Relaxed structures: I4/mcm Hf2Si(101) on Pna21 MgGeN2(010)

4 cells of Hf2Si(101) on 4 of MgGeN2(010), with [1-1-1] along [100]; the film is strained by +3.9% and +0.2% in the plane and −0.7% along its normal. The learned potential PET-MAD placed the film on the substrate, for up to three pairs of terminations. DFT then relaxed up to 6 Å on each side of the interface, with the rest of the substrate held and the rest of the film rigid, and the same atoms of each slab alone.

The interface (48 Ge, 48 Hf, 48 Mg, 96 N and 24 Si atoms), relaxed in r2SCAN+rVV10:
264
Lattice="0 5.4905 0 -20.6471 0 0 0 0 44.8" pbc="T T F"
N -17.565 2.248 7.054
N -12.403 2.248 7.054
N -7.242 2.248 7.054
N -2.08 2.248 7.054
Mg -15.564 2.253 7.214
Mg -10.402 2.253 7.214
Mg -5.24 2.253 7.214
Mg -0.079 2.253 7.214
N -19.939 0.36 7.33
N -14.778 0.36 7.33
N -9.616 0.36 7.33
N -4.454 0.36 7.33
Ge -18.187 0.684 7.491
Ge -13.025 0.684 7.491
Ge -7.863 0.684 7.491
Ge -2.702 0.684 7.491
N -17.362 5.142 8.734
N -12.2 5.142 8.734
N -7.038 5.142 8.734
N -1.877 5.142 8.734
Mg -18.077 3.246 8.783
Mg -12.915 3.246 8.783
Mg -7.753 3.246 8.783
Mg -2.591 3.246 8.783
Ge -15.506 5.087 8.84
Ge -10.344 5.087 8.84
Ge -5.182 5.087 8.84
Ge -0.021 5.087 8.84
N -20.172 3.3 8.949
N -15.01 3.3 8.949
N -9.848 3.3 8.949
N -4.686 3.3 8.949
N -20.16 0.559 10.366
N -14.998 0.559 10.366
N -9.836 0.559 10.366
N -4.675 0.559 10.366
Mg -18.061 0.473 10.536
Mg -12.899 0.473 10.536
Mg -7.737 0.473 10.536
Mg -2.575 0.473 10.536
Ge -15.532 2.349 10.478
Ge -10.37 2.349 10.478
Ge -5.209 2.349 10.478
Ge -0.047 2.349 10.478
N -17.387 2.425 10.598
N -12.226 2.425 10.598
N -7.064 2.425 10.598
N -1.902 2.425 10.598
N -19.966 3.075 12.015
N -14.804 3.075 12.015
N -9.642 3.075 12.015
N -4.48 3.075 12.015
Ge -18.107 3.15 12.137
Ge -12.945 3.15 12.137
Ge -7.783 3.15 12.137
Ge -2.621 3.15 12.137
Mg -15.486 5.024 12.12
Mg -10.324 5.024 12.12
Mg -5.162 5.024 12.12
Mg 0 5.024 12.12
N -17.578 4.941 12.253
N -12.416 4.941 12.253
N -7.254 4.941 12.253
N -2.093 4.941 12.253
N -17.578 2.195 13.659
N -12.416 2.195 13.659
N -7.254 2.195 13.659
N -2.093 2.195 13.659
Ge -18.107 0.405 13.774
Ge -12.945 0.405 13.774
Ge -7.783 0.405 13.774
Ge -2.621 0.405 13.774
Mg -15.486 2.278 13.792
Mg -10.324 2.278 13.792
Mg -5.162 2.278 13.792
Mg 0 2.278 13.792
N -19.966 0.33 13.897
N -14.804 0.33 13.897
N -9.642 0.33 13.897
N -4.48 0.33 13.897
N -17.385 5.161 15.311
N -12.223 5.161 15.311
N -7.061 5.161 15.311
N -1.9 5.161 15.311
Mg -18.067 3.212 15.416
Mg -12.905 3.212 15.416
Mg -7.743 3.212 15.416
Mg -2.581 3.212 15.416
Ge -15.526 5.086 15.434
Ge -10.364 5.086 15.434
Ge -5.202 5.086 15.434
Ge -0.04 5.086 15.434
N -20.159 3.295 15.55
N -14.997 3.295 15.55
N -9.835 3.295 15.55
N -4.673 3.295 15.55
N -20.159 0.55 16.955
N -14.997 0.55 16.955
N -9.835 0.55 16.955
N -4.673 0.55 16.955
Mg -18.067 0.467 17.088
Mg -12.905 0.467 17.088
Mg -7.743 0.467 17.088
Mg -2.581 0.467 17.088
Ge -15.526 2.34 17.071
Ge -10.364 2.34 17.071
Ge -5.202 2.34 17.071
Ge -0.04 2.34 17.071
N -17.385 2.415 17.194
N -12.223 2.415 17.194
N -7.061 2.415 17.194
N -1.9 2.415 17.194
N -19.966 3.075 18.608
N -14.804 3.075 18.608
N -9.642 3.075 18.608
N -4.48 3.075 18.608
Ge -18.107 3.15 18.731
Ge -12.945 3.15 18.731
Ge -7.783 3.15 18.731
Ge -2.621 3.15 18.731
Mg -15.486 5.024 18.713
Mg -10.324 5.024 18.713
Mg -5.162 5.024 18.713
Mg 0 5.024 18.713
N -17.578 4.941 18.846
N -12.416 4.941 18.846
N -7.254 4.941 18.846
N -2.093 4.941 18.846
N -17.578 2.195 20.252
N -12.416 2.195 20.252
N -7.254 2.195 20.252
N -2.093 2.195 20.252
Ge -18.107 0.405 20.367
N -14.8 0.375 20.445
Ge -12.945 0.405 20.367
Ge -7.783 0.405 20.367
Ge -2.621 0.405 20.367
Mg -15.486 2.278 20.385
Mg -10.324 2.278 20.385
Mg -5.162 2.278 20.385
Mg 0 2.278 20.385
N -19.967 0.327 20.489
N -9.637 0.314 20.477
N -4.477 0.302 20.498
N -7.048 5.074 21.854
N -17.39 5.231 21.947
N -12.217 5.166 21.9
N -1.907 5.154 21.916
Mg -18.068 3.249 22.034
Mg -7.787 3.156 22.022
Mg -2.543 3.174 22.049
Ge -5.207 4.963 21.971
Ge -10.366 5.065 22.009
Ge -0.048 5.095 22.018
Ge -15.522 5.223 21.999
Mg -12.899 3.213 22.053
N -4.63 3.188 22.146
N -20.184 3.302 22.146
N -15.009 3.446 22.084
N -9.851 3.274 22.223
N -9.719 0.542 23.444
N -14.915 0.838 23.414
N -4.744 0.342 23.543
N -20.132 0.569 23.53
Mg -7.654 0.373 23.642
Ge -5.181 2.149 23.592
Ge -15.537 2.606 23.635
Mg -2.659 0.374 23.734
Mg -12.836 0.48 23.714
Ge -10.389 2.247 23.721
N -7.016 2.316 23.73
Ge -0.068 2.337 23.651
Mg -18.068 0.532 23.775
N -1.919 2.319 23.841
N -12.224 2.417 23.862
N -17.398 2.52 23.861
N -14.791 3.582 25.043
Mg -15.495 0.074 25.116
Mg -9.746 4.841 25.099
N -4.482 2.706 25.214
N -19.991 3.165 25.165
Mg -5.301 4.668 25.189
Mg -0.148 5.085 25.182
N -9.54 2.767 25.335
N -11.97 4.962 25.275
Ge -7.623 2.78 25.443
Ge -2.564 2.947 25.542
Ge -18.048 3.229 25.524
Ge -12.872 3.268 25.451
N -7.522 4.764 25.482
N -2.226 4.834 25.479
N -17.436 5.052 25.687
Hf -5.321 1.891 27.008
Hf -15.611 3.659 27.035
Hf -11.565 0.003 27.143
Si -10.124 2.51 27.119
Hf -0.027 2.66 27.091
Hf -17.698 0.972 27.347
Hf -2.249 0.026 27.443
Si -14.93 1.066 27.534
Hf -7.457 4.484 27.603
Si -20.168 0.001 27.657
Si -4.741 4.487 27.707
Hf -12.787 2.675 28.141
Hf -8.245 1.518 29.038
Hf -3.052 2.756 29.045
Hf -18.526 3.833 29.118
Hf -13.439 5.265 29.316
Si -5.844 3.027 29.439
Si -0.689 4.168 29.414
Si -16.204 5.367 29.396
Si -11.011 1.305 29.572
Hf -10.284 4.097 29.704
Hf -5.125 0.282 29.914
Hf -20.599 1.413 29.905
Hf -15.438 2.637 29.862
Hf -2.451 0.112 31.12
Hf -17.949 1.385 31.135
Hf -7.654 4.293 31.093
Hf -12.766 2.781 31.201
Si -11.98 0.057 31.549
Si -6.905 1.551 31.487
Si -1.722 2.86 31.477
Si -17.213 4.154 31.485
Hf -14.84 0.138 31.908
Hf -9.624 1.579 31.884
Hf -4.471 2.965 31.857
Hf -19.966 4.298 31.851
Hf -5.091 0.055 33.111
Hf -20.576 1.428 33.111
Hf -15.414 2.8 33.111
Hf -10.253 4.173 33.111
Si -7.863 0.143 33.523
Si -2.701 1.516 33.523
Si -18.186 2.889 33.523
Si -13.024 4.261 33.523
Hf -17.44 0.151 33.887
Hf -12.278 1.523 33.887
Hf -7.116 2.896 33.887
Hf -1.955 4.269 33.887
Hf -14.795 0.169 35.173
Hf -9.633 1.541 35.173
Hf -4.472 2.914 35.173
Hf -19.957 4.286 35.173
Si -3.712 0.193 35.513
Si -19.197 1.566 35.513
Si -14.035 2.938 35.513
Si -8.873 4.311 35.513
Hf -6.483 0.299 35.957
Hf -1.321 1.672 35.957
Hf -16.807 3.045 35.957
Hf -11.645 4.417 35.957
Hf -17.365 0.234 37.068
Hf -12.203 1.607 37.068
Hf -7.041 2.979 37.068
Hf -1.879 4.352 37.068
Si -20.132 0.225 37.62
Si -14.97 1.598 37.62
Si -9.809 2.971 37.62
Si -4.647 4.343 37.62
Hf -9.175 0.263 37.771
Hf -4.013 1.636 37.771
Hf -19.498 3.009 37.771
Hf -14.336 4.381 37.771

The strained slab of I4/mcm Hf2Si(101) alone (48 Hf and 24 Si atoms), relaxed in r2SCAN+rVV10:
72
Lattice="0 5.4905 0 -20.6471 0 0 0 0 24" pbc="T T F"
Hf -5.648 1.33 6.736
Hf -0.486 2.702 6.736
Hf -15.971 4.075 6.736
Hf -10.81 5.448 6.736
Si -15.22 1.332 6.896
Si -10.058 2.704 6.896
Si -4.896 4.077 6.896
Si -20.381 5.449 6.896
Hf -17.985 1.364 7.431
Hf -12.823 2.737 7.431
Hf -7.661 4.11 7.431
Hf -2.499 5.482 7.431
Hf -8.238 1.288 8.539
Hf -3.077 2.661 8.539
Hf -18.562 4.033 8.539
Hf -13.4 5.406 8.539
Si -16.18 0.04 8.987
Si -11.018 1.413 8.987
Si -5.856 2.785 8.987
Si -0.695 4.158 8.987
Hf -5.098 0.054 9.329
Hf -20.584 1.426 9.329
Hf -15.422 2.799 9.329
Hf -10.26 4.172 9.329
Hf -2.456 0.063 10.625
Hf -17.942 1.436 10.625
Hf -12.78 2.809 10.625
Hf -7.618 4.181 10.625
Si -12.033 0.081 10.979
Si -6.871 1.454 10.979
Si -1.709 2.826 10.979
Si -17.195 4.199 10.979
Hf -14.806 0.15 11.382
Hf -9.644 1.522 11.382
Hf -4.482 2.895 11.382
Hf -19.968 4.268 11.382
Hf -5.08 0.035 12.596
Hf -20.565 1.407 12.596
Hf -15.403 2.78 12.596
Hf -10.241 4.153 12.596
Si -7.851 0.123 13.009
Si -2.69 1.496 13.009
Si -18.175 2.868 13.009
Si -13.013 4.241 13.009
Hf -17.429 0.13 13.373
Hf -12.267 1.503 13.373
Hf -7.105 2.876 13.373
Hf -1.943 4.248 13.373
Hf -14.784 0.148 14.658
Hf -9.622 1.521 14.658
Hf -4.46 2.893 14.658
Hf -19.946 4.266 14.658
Si -3.7 0.173 14.998
Si -19.186 1.545 14.998
Si -14.024 2.918 14.998
Si -8.862 4.291 14.998
Hf -6.472 0.279 15.442
Hf -1.31 1.652 15.442
Hf -16.795 3.024 15.442
Hf -11.634 4.397 15.442
Hf -17.353 0.214 16.554
Hf -12.192 1.586 16.554
Hf -7.03 2.959 16.554
Hf -1.868 4.331 16.554
Si -20.121 0.205 17.106
Si -14.959 1.578 17.106
Si -9.797 2.95 17.106
Si -4.636 4.323 17.106
Hf -9.164 0.243 17.257
Hf -4.002 1.616 17.257
Hf -19.487 2.988 17.257
Hf -14.325 4.361 17.257

The interface (48 Ge, 48 Hf, 48 Mg, 96 N and 24 Si atoms), relaxed in r2SCAN+rVV10:
264
Lattice="0 5.4905 0 -20.6471 0 0 0 0 44.8" pbc="T T F"
N -19.984 3.072 7.075
N -14.822 3.072 7.075
N -9.661 3.072 7.075
N -4.499 3.072 7.075
Mg -15.546 4.936 7.225
Mg -10.384 4.936 7.225
Mg -5.223 4.936 7.225
Mg -0.061 4.936 7.225
N -17.554 4.948 7.359
N -12.392 4.948 7.359
N -7.23 4.948 7.359
N -2.068 4.948 7.359
Ge -18.319 3.316 7.492
Ge -13.158 3.316 7.492
Ge -7.996 3.316 7.492
Ge -2.834 3.316 7.492
N -17.562 2.194 8.729
N -12.4 2.194 8.729
N -7.238 2.194 8.729
N -2.076 2.194 8.729
Ge -18.115 0.418 8.844
Ge -12.953 0.418 8.844
Ge -7.791 0.418 8.844
Ge -2.629 0.418 8.844
Mg -15.5 2.266 8.823
Mg -10.339 2.266 8.823
Mg -5.177 2.266 8.823
Mg -0.015 2.266 8.823
N -19.966 0.328 8.963
N -14.804 0.328 8.963
N -9.643 0.328 8.963
N -4.481 0.328 8.963
N -17.386 5.176 10.383
N -12.224 5.176 10.383
N -7.062 5.176 10.383
N -1.9 5.176 10.383
Mg -18.066 3.223 10.524
Mg -12.904 3.223 10.524
Mg -7.742 3.223 10.524
Mg -2.58 3.223 10.524
Ge -15.528 5.089 10.509
Ge -10.366 5.089 10.509
Ge -5.204 5.089 10.509
Ge -0.043 5.089 10.509
N -20.169 3.295 10.619
N -15.007 3.295 10.619
N -9.845 3.295 10.619
N -4.683 3.295 10.619
N -20.159 0.55 12.028
N -14.997 0.55 12.028
N -9.835 0.55 12.028
N -4.673 0.55 12.028
Ge -15.526 2.34 12.144
Ge -10.364 2.34 12.144
Ge -5.202 2.34 12.144
Ge -0.04 2.34 12.144
Mg -18.067 0.467 12.161
Mg -12.905 0.467 12.161
Mg -7.743 0.467 12.161
Mg -2.581 0.467 12.161
N -17.385 2.415 12.266
N -12.223 2.415 12.266
N -7.061 2.415 12.266
N -1.9 2.415 12.266
N -19.966 3.075 13.681
N -14.804 3.075 13.681
N -9.642 3.075 13.681
N -4.48 3.075 13.681
Ge -18.107 3.15 13.803
Ge -12.945 3.15 13.803
Ge -7.783 3.15 13.803
Ge -2.621 3.15 13.803
Mg -15.486 5.024 13.786
Mg -10.324 5.024 13.786
Mg -5.162 5.024 13.786
Mg 0 5.024 13.786
N -17.578 4.941 13.919
N -12.416 4.941 13.919
N -7.254 4.941 13.919
N -2.093 4.941 13.919
N -17.578 2.195 15.325
N -12.416 2.195 15.325
N -7.254 2.195 15.325
N -2.093 2.195 15.325
Ge -18.107 0.405 15.44
Ge -12.945 0.405 15.44
Ge -7.783 0.405 15.44
Ge -2.621 0.405 15.44
Mg -15.486 2.278 15.458
Mg -10.324 2.278 15.458
Mg -5.162 2.278 15.458
Mg 0 2.278 15.458
N -19.966 0.33 15.563
N -14.804 0.33 15.563
N -9.642 0.33 15.563
N -4.48 0.33 15.563
N -17.385 5.161 16.977
N -12.223 5.161 16.977
N -7.061 5.161 16.977
N -1.9 5.161 16.977
Mg -18.067 3.212 17.082
Mg -12.905 3.212 17.082
Mg -7.743 3.212 17.082
Mg -2.581 3.212 17.082
Ge -15.526 5.086 17.1
Ge -10.364 5.086 17.1
Ge -5.202 5.086 17.1
Ge -0.04 5.086 17.1
N -20.159 3.295 17.215
N -14.997 3.295 17.215
N -9.835 3.295 17.215
N -4.673 3.295 17.215
N -20.159 0.55 18.621
N -14.997 0.55 18.621
N -9.835 0.55 18.621
N -4.673 0.55 18.621
Ge -15.526 2.34 18.737
Ge -10.364 2.34 18.737
Ge -5.202 2.34 18.737
Ge -0.04 2.34 18.737
Mg -18.067 0.467 18.754
Mg -12.905 0.467 18.754
Mg -7.743 0.467 18.754
Mg -2.581 0.467 18.754
N -17.385 2.415 18.86
N -12.223 2.415 18.86
N -7.061 2.415 18.86
N -1.9 2.415 18.86
N -19.966 3.075 20.274
N -14.804 3.075 20.274
N -9.642 3.075 20.274
N -4.48 3.075 20.274
Ge -18.107 3.15 20.396
Ge -12.945 3.15 20.396
Ge -7.783 3.15 20.396
Ge -2.621 3.15 20.396
Mg -15.486 5.024 20.379
Mg -10.324 5.024 20.379
Mg -5.162 5.024 20.379
Mg 0 5.024 20.379
N -17.581 4.931 20.534
N -12.435 4.932 20.516
N -7.258 4.949 20.509
N -2.093 4.938 20.468
Ge -2.637 0.424 21.948
N -12.372 2.138 21.851
N -7.238 2.232 21.899
N -2.075 2.2 21.903
Ge -12.952 0.379 22.048
Ge -7.752 0.448 22.016
N -17.597 2.163 21.96
Mg -20.631 2.258 22.029
Ge -18.123 0.362 22.067
N -4.476 0.383 22.142
Mg -15.495 2.291 22.087
Mg -10.285 2.294 22.091
Mg -5.159 2.32 22.07
N -19.979 0.32 22.163
N -14.832 0.336 22.214
N -9.605 0.348 22.201
N -1.932 5.135 23.438
Mg -12.796 3.143 23.537
N -12.163 5.067 23.52
N -6.976 5.25 23.537
Mg -7.693 3.346 23.589
Ge -0.111 5.009 23.612
N -17.507 5.084 23.649
Mg -2.576 3.236 23.659
Ge -15.634 5.09 23.747
Ge -5.133 5.157 23.717
N -20.146 3.25 23.762
N -14.968 3.353 23.813
N -4.596 3.381 23.787
Ge -10.32 5.145 23.775
Mg -18.02 3.023 23.877
N -9.762 3.348 23.855
Mg -2.511 0.588 25.121
Mg -13.153 0.073 25.227
Mg -7.617 0.669 25.214
N -12.78 2.059 25.19
N -20.595 0.401 25.288
N -15.205 0.562 25.273
N -9.744 0.606 25.348
N -4.568 0.64 25.251
N -6.941 2.603 25.261
Ge -0.076 2.416 25.351
Ge -5.034 2.519 25.39
Mg -18.543 0.113 25.462
Ge -14.633 2.463 25.457
N -1.958 2.573 25.489
Ge -9.852 2.577 25.591
N -17.98 2.056 26.105
Hf -16.347 0.917 27.011
Hf -12.074 2.216 27.04
Hf -0.709 4.71 27.012
Hf -6.92 3.353 27.117
Si -17.425 3.513 27.209
Si -2.082 2.18 27.274
Hf -9.773 4.945 27.33
Hf -4.595 0.599 27.517
Si -12.471 4.876 27.607
Si -7.334 0.558 27.713
Hf -19.654 2 27.774
Hf -14.787 3.475 28.007
Hf -3.848 3.468 28.902
Hf -9.016 2.202 29.077
Hf -19.203 4.796 29.054
Hf -14.083 0.871 29.199
Si -11.296 0.686 29.382
Si -6.199 1.952 29.41
Si -0.963 3.357 29.351
Si -16.468 4.944 29.476
Hf -1.718 0.572 29.596
Hf -17.191 2.163 29.784
Hf -12.076 3.429 29.859
Hf -6.911 4.69 29.898
Hf -4.374 0.562 31
Hf -19.867 1.974 31.053
Hf -14.734 3.404 31.114
Hf -9.562 4.733 31.081
Si -10.294 1.979 31.449
Si -5.114 3.304 31.41
Si -0.011 4.708 31.409
Si -15.489 0.649 31.474
Hf -2.376 3.241 31.729
Hf -7.538 1.88 31.817
Hf -17.873 4.65 31.843
Hf -12.677 0.532 31.854
Hf -1.77 0.642 33.044
Hf -17.256 2.014 33.044
Hf -12.094 3.387 33.044
Hf -6.932 4.76 33.044
Si -19.646 0.553 33.456
Si -14.484 1.926 33.456
Si -9.322 3.299 33.456
Si -4.16 4.671 33.456
Hf -10.069 0.546 33.821
Hf -4.907 1.919 33.821
Hf -20.392 3.292 33.821
Hf -15.23 4.664 33.821
Hf -12.713 0.528 35.106
Hf -7.551 1.901 35.106
Hf -2.39 3.274 35.106
Hf -17.875 4.646 35.106
Si -3.15 0.504 35.446
Si -18.635 1.876 35.446
Si -13.473 3.249 35.446
Si -8.312 4.622 35.446
Hf -0.378 0.398 35.89
Hf -15.864 1.77 35.89
Hf -10.702 3.143 35.89
Hf -5.54 4.516 35.89
Hf -10.144 0.463 37.002
Hf -4.982 1.836 37.002
Hf -20.467 3.208 37.002
Hf -15.306 4.581 37.002
Si -7.376 0.472 37.553
Si -2.215 1.844 37.553
Si -17.7 3.217 37.553
Si -12.538 4.589 37.553
Hf -18.334 0.433 37.704
Hf -13.172 1.806 37.704
Hf -8.01 3.179 37.704
Hf -2.848 4.551 37.704
